Relaxed structures: Ti5GaSb2

One point defect at a time was put into Ti5GaSb2: Ga-on-Ti antisite (6-fold site); Ga vacancy; Sb vacancy. The perfect cell has 32 atoms. Its lattice was held, and the atoms relaxed.

Ti5GaSb2 (I4/mcm), relaxed in PBEsol:
{"group": "I4/mcm", "cell": {"a": 10.358, "c": 5.116}, "sites": [["Ga", "4a", 0, 0, 0.25], ["Sb", "8h", 0.1643, 0.3357, 0], ["Ti", "4b", 0, 0.5, 0.25], ["Ti", "16k", 0.0742, 0.2166, 0.5]]}

A neutral Ga-on-Ti antisite (6-fold site) in Ti5GaSb2 (I4/mcm), 32-atom cell, relaxed in r2SCAN:
32
Lattice="-5.2138 5.2138 2.5913 5.2138 5.2138 2.5913 0 0 -10.3654" pbc="T T T"
Ti 0.759 2.272 -7.778
Sb -1.748 3.486 -7.814
Ti 2.943 4.446 -7.775
Ga -0.003 0.004 -6.486
Ga 0.037 5.214 -6.478
Ga 5.209 5.214 -6.478
Ti -0.781 2.256 -5.186
Ti -2.957 4.424 -5.183
Ti 2.943 5.982 -5.182
Ti 0.759 8.155 -5.179
Sb 1.738 3.464 -5.107
Sb -1.748 6.942 -5.143
Ti -0.002 5.218 -3.899
Ti 0.779 2.257 -2.577
Sb -1.697 3.504 -2.606
Ti 2.958 4.438 -2.582
Ti -2.948 5.969 -2.593
Sb 1.707 6.909 -2.592
Ti -0.763 8.157 -2.598
Ga -5.209 5.214 -1.296
Ti -0.007 5.214 -1.296
Ti -0.763 2.271 0.007
Sb 1.707 3.518 0.001
Ti -2.948 4.459 0.001
Ti 2.958 5.99 -0.009
Sb -1.697 6.924 0.015
Ti 0.779 8.171 -0.015
Ti -0.002 5.209 1.308
Ga 5.211 5.21 1.303
Sb 1.738 6.963 2.515
Ti -2.957 6.003 2.592
Ti -0.781 8.172 2.594

A neutral Ga-on-Ti antisite (6-fold site) in Ti5GaSb2 (I4/mcm), 32-atom cell, relaxed in PBEsol:
32
Lattice="-5.1792 5.1792 2.5582 5.1792 5.1792 2.5582 0 0 -10.2327" pbc="T T T"
Ti 0.758 2.26 -7.68
Sb -1.734 3.459 -7.729
Ti 2.923 4.416 -7.677
Ga -0.002 0.011 -6.403
Ga 0.029 5.179 -6.395
Ga 5.176 5.179 -6.395
Ti -0.77 2.248 -5.117
Ti -2.935 4.402 -5.117
Ti 2.923 5.942 -5.114
Sb -1.734 6.899 -5.062
Ti 0.758 8.098 -5.111
Sb 1.731 3.441 -5.037
Ti -0.002 5.178 -3.811
Sb -1.705 3.467 -2.564
Ti -2.929 5.925 -2.557
Sb 1.707 6.877 -2.557
Ti -0.751 8.108 -2.56
Ti 0.758 2.239 -2.543
Ti 2.94 4.419 -2.549
Ga -5.175 5.179 -1.279
Ti -0.009 5.179 -1.279
Ti -0.751 2.25 0.002
Sb 1.707 3.481 -0.002
Ti -2.929 4.433 -0.001
Ti 2.94 5.94 -0.009
Sb -1.705 6.891 0.006
Ti 0.758 8.119 -0.015
Ti -0.002 5.18 1.253
Sb 1.731 6.917 2.479
Ti -2.935 5.957 2.559
Ti -0.77 8.111 2.559
Ga -0.002 10.347 3.845

A neutral Ga vacancy in Ti5GaSb2 (I4/mcm), 32-atom cell, relaxed in r2SCAN:
{"group": "C2", "cell": {"a": 11.645, "b": 10.428, "c": 10.365, "beta": 116.43}, "sites": [["Ga", "2b", 0, 0.0004, 0.5], ["Ga", "4c", 0.0014, 0, 0.2477], ["Sb", "4c", 0.1637, 0.6641, 0.4565], ["Sb", "4c", 0.164, 0.3352, 0.2044], ["Sb", "4c", 0.1643, 0.3363, 0.7095], ["Sb", "4c", 0.1644, 0.6642, 0.9571], ["Ti", "2a", 0, 0.5008, 0], ["Ti", "2b", 0, 0.4991, 0.5], ["Ti", "4c", 0.001, 0.4999, 0.2487], ["Ti", "4c", 0.073, 0.7858, 0.159], ["Ti", "4c", 0.0731, 0.213, 0.9134], ["Ti", "4c", 0.0746, 0.2174, 0.4116], ["Ti", "4c", 0.0746, 0.7835, 0.6635], ["Ti", "4c", 0.2125, 0.9272, 0.9833], ["Ti", "4c", 0.2154, 0.0734, 0.2311], ["Ti", "4c", 0.2163, 0.0744, 0.7346], ["Ti", "4c", 0.2176, 0.9254, 0.4837]]}

A neutral Ga vacancy in Ti5GaSb2 (I4/mcm), 32-atom cell, relaxed in PBEsol:
{"group": "C2", "cell": {"a": 11.553, "b": 10.358, "c": 10.233, "beta": 116.29}, "sites": [["Ga", "2b", 0, 0.0002, 0.5], ["Ga", "4c", 0.0014, 0, 0.2463], ["Sb", "4c", 0.1643, 0.6646, 0.4567], ["Sb", "4c", 0.1644, 0.3357, 0.7091], ["Sb", "4c", 0.1647, 0.6647, 0.9573], ["Sb", "4c", 0.1647, 0.3349, 0.2051], ["Ti", "2a", 0, 0.5005, 0], ["Ti", "2b", 0, 0.4995, 0.5], ["Ti", "4c", 0.0009, 0.4999, 0.2488], ["Ti", "4c", 0.0729, 0.2135, 0.9135], ["Ti", "4c", 0.0731, 0.7856, 0.1588], ["Ti", "4c", 0.0741, 0.7836, 0.6634], ["Ti", "4c", 0.0743, 0.217, 0.4112], ["Ti", "4c", 0.2129, 0.9275, 0.9839], ["Ti", "4c", 0.2156, 0.0731, 0.2308], ["Ti", "4c", 0.216, 0.0741, 0.7348], ["Ti", "4c", 0.2173, 0.9257, 0.4832]]}

A neutral Sb vacancy in Ti5GaSb2 (I4/mcm), 32-atom cell, relaxed in r2SCAN:
31
Lattice="-5.2138 5.2138 2.5913 5.2138 5.2138 2.5913 0 0 -10.3654" pbc="T T T"
Sb -1.63 3.595 -7.918
Ti 0.764 2.203 -7.768
Ti 2.934 4.458 -7.779
Ti 0.115 5.324 -6.502
Ti -0.776 2.278 -5.221
Sb 1.721 3.48 -5.187
Ti -2.956 4.434 -5.208
Ti 2.924 6.017 -5.243
Sb -1.719 6.926 -5.193
Ti 0.809 8.126 -5.233
Ti 0.003 5.204 -3.923
Ga 5.16 5.191 -3.905
Ga -0.023 10.357 -3.882
Ti 0.772 2.252 -2.587
Sb -1.707 3.499 -2.553
Ti 2.898 4.35 -2.567
Ti -2.973 5.957 -2.608
Sb 1.733 6.906 -2.639
Ti -0.793 8.07 -2.547
Ga 5.178 5.227 -1.33
Ti 0.022 5.25 -1.31
Ti -3.186 4.102 -0.059
Ti -1.065 2.027 -0.042
Ti 2.968 5.98 0.003
Ti 0.754 8.19 -0.018
Sb 1.532 3.534 0.093
Sb -1.708 6.749 0.097
Ti 0.816 6.066 1.638
Ti -3.007 6.007 2.614
Ti -0.848 8.193 2.572
Ga -0.001 10.392 3.874

A neutral Sb vacancy in Ti5GaSb2 (I4/mcm), 32-atom cell, relaxed in PBEsol:
31
Lattice="-5.1792 5.1792 2.5582 5.1792 5.1792 2.5582 0 0 -10.2327" pbc="T T T"
Sb -1.609 3.581 -7.823
Ti 0.76 2.182 -7.663
Ti 2.914 4.436 -7.675
Ti 0.107 5.281 -6.409
Ti -0.761 2.266 -5.16
Ti 2.907 5.985 -5.187
Ti 0.811 8.07 -5.178
Sb 1.723 3.455 -5.118
Ti -2.935 4.411 -5.148
Sb -1.709 6.89 -5.122
Ti 0.007 5.17 -3.872
Ga 5.121 5.152 -3.855
Ga -0.02 10.284 -3.835
Ti 0.762 2.242 -2.551
Ti -2.954 5.916 -2.571
Sb 1.733 6.865 -2.606
Sb -1.704 3.471 -2.534
Ti 2.874 4.318 -2.526
Ti -0.78 8.012 -2.513
Ti 0.017 5.21 -1.303
Ga 5.14 5.194 -1.311
Ti -3.164 4.074 -0.061
Ti -1.06 2.015 -0.044
Ti 2.94 5.939 0.003
Ti 0.743 8.128 -0.017
Sb 1.518 3.507 0.096
Sb -1.706 6.701 0.094
Ti 0.811 6.03 1.631
Ti -0.842 8.138 2.544
Ti -2.989 5.968 2.587
Ga 0 10.324 3.823
